Relaxed structures: P63/mmc MnTe(10-10) on P63mc CdS(10-10)

1 cell of MnTe(10-10) on 1 of CdS(10-10), with [1-210] along [1-210]; the film is strained by +2.9% and +0.9% in the plane and −1.4% along its normal. The learned potential PET-MAD placed the film on the substrate, for up to three pairs of terminations. DFT then relaxed up to 6 Å on each side of the interface, with the rest of the substrate held and the rest of the film rigid, and the same atoms of each slab alone.

The interface (12 Cd, 14 Mn, 12 S and 14 Te atoms), relaxed in r2SCAN+rVV10:
52
Lattice="4.1492 0 0 0 6.7608 0 0 0 60.48" pbc="T T F"
S 2.075 4.019 7.588
Cd 2.078 6.305 8.34
Cd 0 3.365 8.828
S 0.002 0.775 8.977
S 0 4.176 11.294
Cd 0 6.713 11.396
S 2.075 0.842 12.52
Cd 2.075 3.383 12.52
Cd 2.075 0.003 14.916
S 2.075 4.223 14.916
S 0 0.842 16.114
Cd 0 3.383 16.114
Cd 0 0.003 18.509
S 0 4.223 18.509
S 2.075 0.842 19.707
Cd 2.075 3.383 19.707
Cd 2.075 0.003 22.103
S 2.075 4.223 22.103
Cd 0 3.318 23.215
S 4.129 0.791 23.393
S 0.196 4.246 25.546
Cd 4.012 0.019 25.865
Cd 2.259 3.4 26.781
S 1.915 0.876 27.175
Te 3.455 4.625 29.093
Mn 1.605 6.7 29.471
Mn 1.467 3.192 30.462
Te 3.613 1.276 31.137
Te 1.478 4.779 32.654
Mn 3.562 6.488 33.662
Mn 3.561 3.115 33.779
Te 1.488 1.414 34.881
Te 3.562 4.794 36.069
Mn 1.486 3.104 37.232
Mn 1.489 6.485 37.231
Te 3.562 1.414 38.395
Te 1.488 4.794 39.583
Mn 3.561 3.104 40.746
Mn 3.563 6.485 40.745
Te 1.488 1.414 41.908
Te 3.562 4.794 43.097
Mn 1.486 3.104 44.26
Mn 1.489 6.485 44.259
Te 3.562 1.414 45.422
Te 1.488 4.794 46.611
Mn 3.559 3.127 47.838
Mn 3.562 6.47 47.835
Te 1.488 1.414 48.952
Te 3.566 4.796 50.388
Mn 1.494 2.923 51.396
Mn 1.497 6.67 51.4
Te 3.572 1.417 52.77

The strained slab of P63/mmc MnTe(10-10) alone (14 Mn and 14 Te atoms), relaxed in r2SCAN+rVV10:
28
Lattice="4.1492 0 0 0 6.7608 0 0 0 38.4" pbc="T T F"
Te 3.564 4.797 7.379
Mn 1.488 3.328 8.69
Mn 1.488 6.265 8.691
Te 3.562 1.416 9.633
Te 1.487 4.796 11.083
Mn 3.561 3.064 12.128
Mn 3.561 6.527 12.127
Te 1.487 1.413 13.335
Te 3.562 4.794 14.523
Mn 1.486 3.103 15.686
Mn 1.488 6.484 15.685
Te 3.562 1.413 16.849
Te 1.487 4.794 18.037
Mn 3.561 3.103 19.2
Mn 3.563 6.484 19.199
Te 1.487 1.413 20.362
Te 3.562 4.794 21.551
Mn 1.486 3.103 22.714
Mn 1.488 6.484 22.713
Te 3.562 1.413 23.876
Te 1.487 4.794 25.065
Mn 3.559 3.126 26.292
Mn 3.561 6.469 26.289
Te 1.487 1.413 27.406
Te 3.566 4.795 28.842
Mn 1.493 2.923 29.85
Mn 1.496 6.669 29.854
Te 3.571 1.417 31.224
